Relaxed structures from a DFT study of S on N's site at the threading mixed (a+c) dislocation in GaN (P63mc)

They can include metastable forms and reference structures, such as a clean host or a free molecule. Learned potentials proposed many of the starting structures, and made any amorphous part.

The defect in the dipole's cell (Ga336N335S, charge +1), relaxed in r2SCAN:
672
Lattice="19.2073 -19.3712 2.4399 18.9034 19.3712 -3.2153 0 0 10.3674" pbc="T T T"
N 21.714 9.214 -1.775
N 16.971 11.985 -1.85
N 20.181 11.981 -1.75
N 23.344 11.995 -1.793
N 15.515 14.831 -1.78
N 18.752 14.763 -1.643
N 21.936 14.761 -1.63
Ga 28.038 7.454 -1.517
Ga 13.69 10.141 -1.534
Ga 15.299 7.277 -1.374
Ga 26.451 10.166 -1.377
N 20.64 17.536 -1.422
N 17.463 17.569 -1.425
Ga 16.905 10.107 -1.263
Ga 15.363 12.933 -1.292
Ga 24.909 7.43 -1.206
Ga 23.303 10.16 -1.18
Ga 24.944 12.917 -1.186
Ga 26.61 4.727 -1.134
Ga 18.55 7.344 -1.136
Ga 21.756 7.389 -1.085
Ga 20.122 10.129 -1.143
Ga 18.592 12.893 -1.114
Ga 21.786 12.906 -1.084
Ga 17.19 15.697 -0.978
Ga 20.329 4.612 -0.913
Ga 23.501 4.654 -0.941
Ga 20.382 15.672 -0.927
Ga 28.587 2.103 -0.798
Ga 25.442 1.931 -0.699
Ga 19.098 18.453 -0.701
Ga 35.352 0.98 -0.618
Ga 32.216 1.263 -0.606
Ga 19.132 1.822 -0.625
Ga 22.288 1.871 -0.635
Ga 30.306 -0.481 -0.478
N 32.562 4.777 -0.394
Ga 24.191 -0.877 -0.329
Ga 27.316 -0.77 -0.337
N 7.082 4.642 -0.276
Ga 12.848 0.536 -0.126
Ga 34.17 3.788 -0.122
N 10.355 4.575 -0.106
N 8.862 7.397 -0.056
Ga 26.159 -3.611 0.027
Ga 9.884 0.841 0.033
Ga 6.737 0.912 0.042
Ga 3.576 0.92 0.056
N 10.524 10.209 0.113
N 31.346 -4.414 0.229
Ga 29.454 -3.56 0.218
N 12.119 7.32 0.23
Ga 16.783 -3.801 0.311
Ga 5.447 3.696 0.267
Ga 8.656 3.663 0.335
N 29.546 4.807 0.251
Ga 28.008 -6.401 0.367
N 13.72 4.403 0.409
N 27.976 7.475 0.422
N 13.735 10.152 0.438
Ga 7.21 6.467 0.458
Ga 11.928 3.57 0.562
Ga 10.427 6.408 0.647
N 15.333 7.271 0.599
N 26.405 10.187 0.567
N 12.2 -4.772 0.719
Ga 31.181 4.09 0.693
N 24.887 7.422 0.739
N 16.924 10.113 0.702
N 15.393 12.955 0.677
Ga 15.393 -6.589 0.826
Ga 31.289 -6.337 0.771
N 26.585 4.698 0.807
N 18.566 7.326 0.826
N 20.119 10.133 0.814
N 23.279 10.169 0.77
N 18.586 12.913 0.845
N 24.898 12.949 0.762
N 10.642 -7.437 0.876
N 17.126 4.499 0.929
Ga 29.602 6.614 0.87
N 21.757 7.375 0.868
Ga 12.082 9.194 0.881
N 21.757 12.929 0.869
N 33.484 -1.653 1.022
N 20.357 4.58 1.047
N 23.514 4.627 1.009
Ga 13.674 6.28 1.026
N 17.174 15.725 0.981
N 20.344 15.705 1.028
Ga 28.017 9.279 1.052
Ga 13.737 12 1.104
N 7.552 -7.386 1.231
Ga 13.842 -4.064 1.18
N 28.642 2.02 1.151
Ga 15.292 9.151 1.202
Ga 12.274 -6.584 1.327
N 9.227 -4.665 1.263
Ga 33.172 -3.534 1.271
N 35.368 1.025 1.339
N 32.249 1.334 1.33
N 19.162 1.778 1.334
N 22.322 1.836 1.322
N 25.48 1.887 1.258
Ga 26.498 6.542 1.306
Ga 24.88 9.253 1.337
N 19.054 18.493 1.252
N 30.288 -0.505 1.437
N 16.007 1.635 1.351
Ga 28.184 3.849 1.394
Ga 16.956 6.39 1.409
Ga 18.52 9.191 1.411
Ga 16.958 11.966 1.367
Ga 23.347 11.993 1.441
Ga 15.524 14.785 1.431
Ga 10.691 -9.238 1.491
N 6.166 -4.606 1.495
Ga 20.19 6.448 1.55
Ga 23.368 6.484 1.516
Ga 21.721 9.224 1.456
Ga 20.172 11.972 1.477
N 11.201 -1.985 1.56
N 24.218 -0.917 1.625
N 27.329 -0.818 1.604
Ga 15.6 3.506 1.587
Ga 18.739 14.739 1.578
Ga 21.921 14.746 1.6
N 8.062 -1.848 1.683
N 14.759 -1.367 1.701
N 17.894 -1.059 1.719
N 21.066 -0.965 1.658
Ga 18.805 3.649 1.744
Ga 25.126 3.746 1.675
Ga 9.165 -6.503 1.774
Ga 10.831 -3.823 1.845
N 4.903 -1.831 1.763
Ga 35.154 -0.854 1.761
N 12.83 0.568 1.803
Ga 21.99 3.701 1.766
N 34.142 3.867 1.811
Ga 17.448 17.537 1.799
Ga 20.617 17.514 1.805
N 23.004 -3.709 1.938
Ga 32.104 -0.576 1.896
N 19.859 -3.751 2.014
N 26.175 -3.659 1.972
N 3.6 0.944 2.011
N 6.761 0.941 1.996
N 9.899 0.884 1.984
Ga 23.955 0.96 2.039
Ga 27.14 1.067 1.98
Ga 30.371 1.521 2.024
N 23.072 -14.725 2.126
Ga 7.772 -3.707 2.133
N 29.368 -3.498 2.117
Ga 17.663 0.828 2.102
Ga 20.795 0.911 2.075
Ga 33.862 2.014 2.128
N 19.903 -14.721 2.192
N 21.616 -6.489 2.184
N 24.808 -6.458 2.169
N 16.762 -3.885 2.248
Ga 14.651 0.574 2.248
N 5.472 3.721 2.224
N 21.63 -11.982 2.27
N 24.828 -11.97 2.255
N 23.266 -9.227 2.26
N 26.484 -9.2 2.326
N 28.05 -6.405 2.324
Ga 4.642 -3.69 2.257
Ga 29.001 -1.624 2.294
N 8.688 3.701 2.298
N 16.785 -14.657 2.382
N 18.474 -11.97 2.428
N 20.09 -9.25 2.355
N 18.468 -6.542 2.366
Ga 19.541 -1.885 2.435
Ga 22.693 -1.836 2.377
Ga 25.846 -1.774 2.367
Ga 12.877 -1.403 2.404
Ga 9.708 -1.003 2.385
N 7.233 6.49 2.418
Ga 19.62 -18.449 2.533
Ga 16.383 -2.039 2.529
Ga 3.358 -0.922 2.495
Ga 6.527 -0.929 2.453
N 11.962 3.598 2.521
N 31.057 3.755 2.507
N 16.933 -9.26 2.612
N 10.463 6.431 2.614
Ga 21.48 -15.683 2.727
N 15.331 -11.94 2.743
N 31.376 -6.354 2.731
Ga 21.469 -4.625 2.683
Ga 24.624 -4.585 2.661
Ga 27.851 -4.493 2.723
Ga 11.564 1.699 2.717
Ga 2.054 1.848 2.738
Ga 8.388 1.818 2.728
Ga 5.219 1.851 2.715
Ga 18.341 -15.674 2.84
Ga 23.226 -7.375 2.84
N 15.336 -6.562 2.764
N 29.541 6.545 2.807
Ga 20.062 -12.919 2.941
Ga 23.222 -12.909 2.855
Ga 21.692 -10.156 2.936
Ga 24.868 -10.13 2.913
Ga 20.08 -7.414 2.946
Ga 26.429 -7.332 2.902
Ga 18.376 -4.688 2.852
Ga 7.102 4.613 2.946
Ga 32.669 4.681 2.855
N 12.116 9.198 2.853
Ga 28.081 -10.117 3.044
N 13.784 -9.241 3.002
N 13.723 -3.779 2.997
N 13.733 6.296 3.004
N 27.968 9.247 2.992
Ga 18.548 -10.165 3.114
Ga 10.36 4.529 3.106
N 13.728 12.058 3.073
Ga 16.938 -12.884 3.173
N 12.201 -11.894 3.188
Ga 16.962 -7.444 3.228
Ga 29.672 -7.279 3.162
N 33.204 -3.537 3.223
N 26.443 6.494 3.249
Ga 8.849 7.377 3.16
N 15.314 9.164 3.172
N 12.212 -6.527 3.266
Ga 15.311 -4.724 3.323
N 28.088 3.751 3.334
N 24.852 9.235 3.283
Ga 10.486 10.19 3.324
N 16.968 11.988 3.333
Ga 15.409 -10.145 3.439
N 10.635 -9.206 3.431
Ga 31.602 -4.573 3.436
N 16.98 6.375 3.374
Ga 12.079 7.292 3.439
N 18.531 9.19 3.372
N 21.714 9.214 3.409
N 20.181 11.981 3.434
N 23.344 11.995 3.391
N 15.513 14.835 3.402
N 15.536 3.518 3.524
Ga 29.69 4.755 3.492
N 20.18 6.424 3.506
N 23.335 6.451 3.466
N 18.753 14.763 3.539
Ga 13.827 -12.802 3.582
N 25.063 3.689 3.621
Ga 13.754 4.412 3.644
Ga 13.685 10.146 3.649
N 21.937 14.761 3.553
Ga 13.836 -7.446 3.663
N 9.105 -6.462 3.717
N 35.117 -0.819 3.713
N 18.764 3.619 3.702
N 21.942 3.656 3.72
Ga 28.038 7.455 3.666
N 10.735 -3.738 3.78
N 32.085 -0.57 3.832
Ga 15.298 7.279 3.81
Ga 26.451 10.166 3.806
N 20.64 17.536 3.761
N 17.462 17.571 3.758
Ga 12.264 -10.105 3.86
N 27.083 0.997 3.94
Ga 16.903 10.108 3.92
Ga 15.36 12.935 3.892
Ga 12.348 -4.728 3.965
N 20.746 0.861 4.028
N 23.899 0.902 3.996
N 30.301 1.386 3.961
Ga 26.611 4.728 4.048
Ga 18.549 7.345 4.047
Ga 24.909 7.43 3.977
Ga 20.122 10.129 4.041
Ga 23.303 10.16 4.004
Ga 24.944 12.917 3.998
Ga 10.708 -7.415 4.121
N 7.704 -3.657 4.078
N 17.616 0.787 4.051
N 33.855 2.093 4.076
Ga 17.081 4.55 4.142
Ga 21.756 7.389 4.098
Ga 18.592 12.893 4.07
Ga 21.786 12.906 4.1
N 4.589 -3.65 4.208
Ga 33.477 -1.717 4.247
N 14.614 0.547 4.181
Ga 23.502 4.654 4.241
Ga 17.198 15.699 4.205
N 22.653 -1.888 4.332
N 25.817 -1.836 4.324
N 28.969 -1.705 4.264
N 12.823 -1.328 4.339
N 9.649 -0.95 4.344
Ga 20.33 4.612 4.271
Ga 20.384 15.672 4.257
N 19.495 -1.94 4.389
N 3.305 -0.881 4.448
N 6.468 -0.882 4.408
Ga 28.591 2.112 4.387
N 19.639 -18.421 4.488
Ga 7.579 -7.384 4.472
Ga 9.257 -4.691 4.507
N 16.383 -2.117 4.479
Ga 22.29 1.87 4.548
Ga 25.445 1.93 4.48
Ga 19.099 18.454 4.483
N 21.428 -4.665 4.635
N 24.621 -4.617 4.621
Ga 35.351 0.979 4.562
Ga 32.22 1.273 4.575
Ga 15.982 1.71 4.574
Ga 19.133 1.822 4.559
N 21.496 -15.66 4.68
Ga 6.161 -4.622 4.731
N 27.883 -4.538 4.71
Ga 30.31 -0.462 4.678
N 11.501 1.784 4.674
N 2.004 1.888 4.691
N 5.174 1.892 4.669
N 8.348 1.867 4.684
N 18.344 -15.643 4.789
N 23.232 -12.891 4.808
N 23.212 -7.388 4.795
N 18.304 -4.744 4.796
Ga 11.149 -2.073 4.794
Ga 27.328 -0.775 4.815
N 32.571 4.786 4.79
N 20.055 -12.903 4.89
N 21.68 -10.152 4.887
N 24.878 -10.122 4.871
N 20.039 -7.432 4.893
N 26.443 -7.337 4.866
Ga 8.031 -1.883 4.91
Ga 14.73 -1.286 4.939
Ga 17.874 -0.997 4.942
Ga 21.043 -0.924 4.885
Ga 24.197 -0.879 4.855
N 7.083 4.641 4.907
N 28.109 -10.11 5.01
Ga 4.876 -1.853 4.991
N 16.908 -12.863 5.114
N 18.514 -10.164 5.058
N 29.712 -7.282 5.137
Ga 29.471 -3.485 5.061
Ga 12.849 0.536 5.058
Ga 34.173 3.789 5.063
N 10.356 4.574 5.077
N 8.863 7.395 5.127
Ga 18.106 -17.505 5.249
N 16.896 -7.474 5.171
Ga 19.847 -3.711 5.247
Ga 22.986 -3.674 5.163
Ga 26.184 -3.621 5.18
Ga 9.884 0.84 5.216
Ga 3.576 0.92 5.239
Ga 6.737 0.912 5.226
N 15.196 -4.815 5.259
N 31.318 -4.416 5.285
N 10.526 10.21 5.297
Ga 19.956 -14.756 5.427
Ga 23.108 -14.752 5.355
N 15.354 -10.163 5.38
Ga 21.613 -6.463 5.416
Ga 24.788 -6.432 5.393
N 29.544 4.816 5.431
N 12.119 7.32 5.413
N 13.759 -12.848 5.522
Ga 21.659 -11.992 5.503
Ga 24.837 -11.98 5.48
Ga 23.27 -9.218 5.489
Ga 26.469 -9.195 5.542
Ga 28.015 -6.369 5.533
Ga 16.784 -3.801 5.495
Ga 5.447 3.695 5.45
Ga 8.656 3.662 5.519
Ga 16.859 -14.707 5.623
Ga 20.115 -9.241 5.592
N 13.762 -7.481 5.602
Ga 18.488 -6.513 5.607
N 13.72 4.402 5.593
Ga 7.21 6.466 5.642
N 27.975 7.479 5.606
N 13.737 10.148 5.62
Ga 18.525 -11.988 5.668
Ga 11.928 3.57 5.746
N 12.201 -10.136 5.799
Ga 10.428 6.407 5.831
N 15.333 7.269 5.782
N 26.404 10.188 5.75
Ga 16.98 -9.27 5.854
Ga 31.281 -6.303 5.938
N 12.2 -4.772 5.903
Ga 31.183 4.11 5.865
N 24.886 7.424 5.922
N 16.925 10.112 5.885
N 24.898 12.949 5.946
N 15.399 12.955 5.86
Ga 15.397 -11.975 5.984
Ga 15.394 -6.589 6.009
N 26.581 4.703 5.989
N 18.566 7.325 6.01
N 20.119 10.133 5.997
N 23.278 10.17 5.953
N 18.588 12.914 6.029
N 10.642 -7.436 6.06
N 17.126 4.498 6.112
Ga 29.602 6.621 6.054
N 21.756 7.376 6.052
Ga 12.084 9.192 6.064
N 21.758 12.929 6.053
Ga 13.842 -9.27 6.246
N 33.478 -1.646 6.213
N 20.357 4.579 6.23
N 23.511 4.629 6.192
Ga 13.675 6.279 6.21
Ga 28.017 9.282 6.236
N 17.183 15.728 6.163
N 20.348 15.706 6.212
N 28.642 2.037 6.334
Ga 13.743 11.995 6.282
Ga 12.271 -11.93 6.431
N 7.552 -7.385 6.414
N 9.227 -4.665 6.446
Ga 13.842 -4.063 6.363
N 25.471 1.895 6.437
Ga 15.293 9.15 6.386
N 19.056 18.494 6.436
Ga 12.274 -6.584 6.511
Ga 33.206 -3.518 6.487
N 35.374 1.027 6.52
N 32.264 1.349 6.512
N 16.007 1.635 6.535
N 19.161 1.778 6.518
N 22.322 1.835 6.505
Ga 26.496 6.546 6.49
Ga 24.879 9.255 6.521
N 30.286 -0.437 6.597
Ga 28.182 3.863 6.577
Ga 16.957 6.389 6.592
Ga 18.521 9.19 6.595
Ga 21.721 9.225 6.64
Ga 16.961 11.964 6.551
Ga 23.348 11.993 6.625
Ga 15.547 14.779 6.624
Ga 10.691 -9.238 6.674
N 6.166 -4.606 6.678
N 11.202 -1.985 6.744
Ga 20.19 6.448 6.733
Ga 23.367 6.486 6.7
Ga 20.173 11.971 6.66
N 21.068 -0.964 6.841
N 24.223 -0.92 6.81
N 27.311 -0.797 6.763
Ga 15.6 3.506 6.77
Ga 18.745 14.739 6.764
Ga 21.923 14.746 6.784
N 4.903 -1.831 6.946
N 8.062 -1.848 6.866
N 14.76 -1.367 6.884
N 17.895 -1.059 6.903
Ga 35.157 -0.848 6.945
Ga 18.805 3.649 6.928
Ga 21.989 3.701 6.95
Ga 25.122 3.753 6.859
Ga 9.165 -6.503 6.958
Ga 10.831 -3.823 7.029
N 12.831 0.568 6.987
N 34.144 3.868 6.996
Ga 17.452 17.538 6.984
Ga 20.618 17.514 6.989
N 23.006 -3.708 7.12
Ga 32.097 -0.553 7.078
N 18.055 -17.458 7.202
N 19.86 -3.751 7.198
N 26.194 -3.67 7.153
N 3.601 0.944 7.194
N 6.762 0.941 7.18
N 9.899 0.884 7.168
Ga 23.953 0.961 7.224
Ga 27.125 1.1 7.156
Ga 30.396 1.591 7.22
N 23.072 -14.726 7.309
Ga 7.772 -3.707 7.316
Ga 17.663 0.828 7.286
Ga 20.794 0.912 7.258
Ga 33.874 2.016 7.314
N 19.903 -14.722 7.376
N 24.826 -11.975 7.438
N 23.265 -9.229 7.444
N 21.615 -6.489 7.368
N 24.806 -6.461 7.353
N 16.763 -3.884 7.431
Ga 4.643 -3.69 7.441
S 29.654 -3.592 7.388
Ga 14.651 0.574 7.432
N 5.472 3.721 7.408
N 21.63 -11.982 7.453
N 20.09 -9.249 7.539
N 26.48 -9.217 7.504
N 18.468 -6.541 7.55
N 28.03 -6.429 7.506
Ga 28.969 -1.399 7.529
N 8.688 3.7 7.482
N 16.786 -14.657 7.565
N 18.474 -11.97 7.612
Ga 19.541 -1.885 7.619
Ga 22.693 -1.835 7.562
Ga 25.846 -1.774 7.555
Ga 12.878 -1.404 7.587
Ga 9.709 -1.003 7.568
Ga 6.527 -0.929 7.637
N 7.233 6.489 7.602
Ga 19.619 -18.45 7.716
Ga 16.384 -2.038 7.713
Ga 3.358 -0.922 7.678
N 11.963 3.597 7.705
N 31.049 3.745 7.678
N 16.934 -9.259 7.796
Ga 24.612 -4.587 7.841
N 10.464 6.43 7.798
Ga 21.479 -15.684 7.911
N 15.334 -11.937 7.927
N 15.336 -6.561 7.948
N 31.393 -6.336 7.928
Ga 21.468 -4.625 7.868
Ga 11.565 1.698 7.9
Ga 2.055 1.848 7.922
Ga 8.388 1.818 7.912
Ga 5.219 1.851 7.899
Ga 18.341 -15.674 8.023
Ga 23.22 -12.912 8.038
Ga 23.223 -7.377 8.025
Ga 18.376 -4.687 8.036
Ga 27.712 -4.594 8.027
Ga 32.666 4.672 8.039
N 29.542 6.541 7.992
N 12.118 9.195 8.037
Ga 20.061 -12.92 8.124
Ga 21.691 -10.157 8.12
Ga 24.864 -10.138 8.097
Ga 20.08 -7.414 8.13
Ga 26.413 -7.365 8.084
Ga 7.102 4.613 8.129
Ga 28.083 -10.12 8.228
N 13.785 -9.24 8.186
N 13.723 -3.778 8.18
N 13.734 6.294 8.188
N 27.969 9.246 8.176
Ga 18.548 -10.164 8.297
Ga 29.685 -7.281 8.345
Ga 10.36 4.529 8.29
Ga 8.849 7.375 8.344
N 13.737 12.047 8.252
Ga 16.939 -12.884 8.356
N 12.203 -11.892 8.372
Ga 16.962 -7.443 8.412
N 12.213 -6.527 8.45
N 33.218 -3.544 8.437
N 26.443 6.494 8.433
N 15.317 9.16 8.356
Ga 15.311 -4.723 8.506
N 28.086 3.751 8.518
N 24.852 9.235 8.467
Ga 10.488 10.183 8.508
Ga 15.411 -10.143 8.623
N 10.635 -9.205 8.615
N 16.981 6.373 8.558
N 23.335 6.451 8.65
Ga 12.08 7.29 8.623
N 18.532 9.189 8.556
Ga 31.641 -4.583 8.734
N 15.536 3.518 8.708
Ga 29.688 4.752 8.681
N 20.18 6.424 8.69
Ga 13.831 -12.796 8.767
Ga 13.837 -7.445 8.846
N 25.061 3.69 8.805
Ga 13.754 4.411 8.828
N 9.105 -6.461 8.901
N 35.122 -0.815 8.895
N 18.764 3.618 8.885
N 21.941 3.657 8.903
Ga 12.264 -10.103 9.043
N 10.735 -3.738 8.964
N 32.077 -0.577 9.01
Ga 12.348 -4.727 9.149
N 27.073 1.001 9.117
N 17.616 0.787 9.235
N 20.744 0.861 9.212
N 23.896 0.904 9.179
N 30.303 1.385 9.155
Ga 10.708 -7.414 9.304
N 7.705 -3.657 9.262
N 33.852 2.089 9.262
Ga 17.081 4.549 9.326
N 4.59 -3.65 9.391
Ga 33.483 -1.706 9.433
N 14.614 0.547 9.364
N 22.648 -1.889 9.515
N 25.809 -1.835 9.505
N 28.931 -1.678 9.461
N 12.823 -1.327 9.523
N 9.649 -0.95 9.528
N 19.493 -1.94 9.573
N 3.306 -0.88 9.632
N 6.468 -0.882 9.592
N 19.641 -18.421 9.671
Ga 7.579 -7.383 9.656
Ga 9.257 -4.69 9.69
N 16.383 -2.117 9.663
N 21.426 -4.666 9.818
N 24.616 -4.618 9.799
Ga 15.982 1.71 9.758
N 21.497 -15.66 9.864
Ga 6.162 -4.621 9.915
N 11.501 1.785 9.858
N 2.005 1.889 9.875
N 5.174 1.892 9.853
N 8.348 1.868 9.868
N 18.345 -15.642 9.972
N 23.231 -12.892 9.992
N 23.21 -7.389 9.979
N 26.435 -7.351 10.047
N 18.302 -4.745 9.98
N 27.864 -4.557 9.958
Ga 11.149 -2.073 9.978
N 20.054 -12.903 10.074
N 21.679 -10.153 10.071
N 24.876 -10.126 10.055
N 20.038 -7.433 10.077
Ga 8.031 -1.882 10.093
Ga 14.73 -1.286 10.123
Ga 17.872 -0.997 10.125
Ga 21.04 -0.924 10.069
N 18.513 -10.164 10.242
N 28.108 -10.112 10.194
Ga 4.877 -1.853 10.175
N 16.908 -12.862 10.297
N 29.717 -7.287 10.315
Ga 18.11 -17.504 10.433
N 16.894 -7.475 10.355
N 15.195 -4.815 10.443
Ga 19.845 -3.712 10.432
Ga 22.982 -3.675 10.35
Ga 23.108 -14.753 10.539
Ga 19.956 -14.755 10.611
N 15.352 -10.166 10.564
Ga 21.612 -6.464 10.601
Ga 24.786 -6.433 10.578
N 13.755 -12.855 10.707
Ga 21.659 -11.993 10.687
Ga 24.836 -11.982 10.665
Ga 23.269 -9.219 10.674
Ga 26.466 -9.202 10.732
Ga 16.861 -14.705 10.807
Ga 20.114 -9.241 10.776
N 13.762 -7.482 10.786
Ga 18.487 -6.513 10.791
Ga 18.524 -11.987 10.851
N 12.201 -10.138 10.982
Ga 16.979 -9.271 11.038
Ga 15.395 -11.978 11.169
Ga 13.841 -9.271 11.43
Ga 12.27 -11.932 11.616
N 18.056 -17.457 12.386
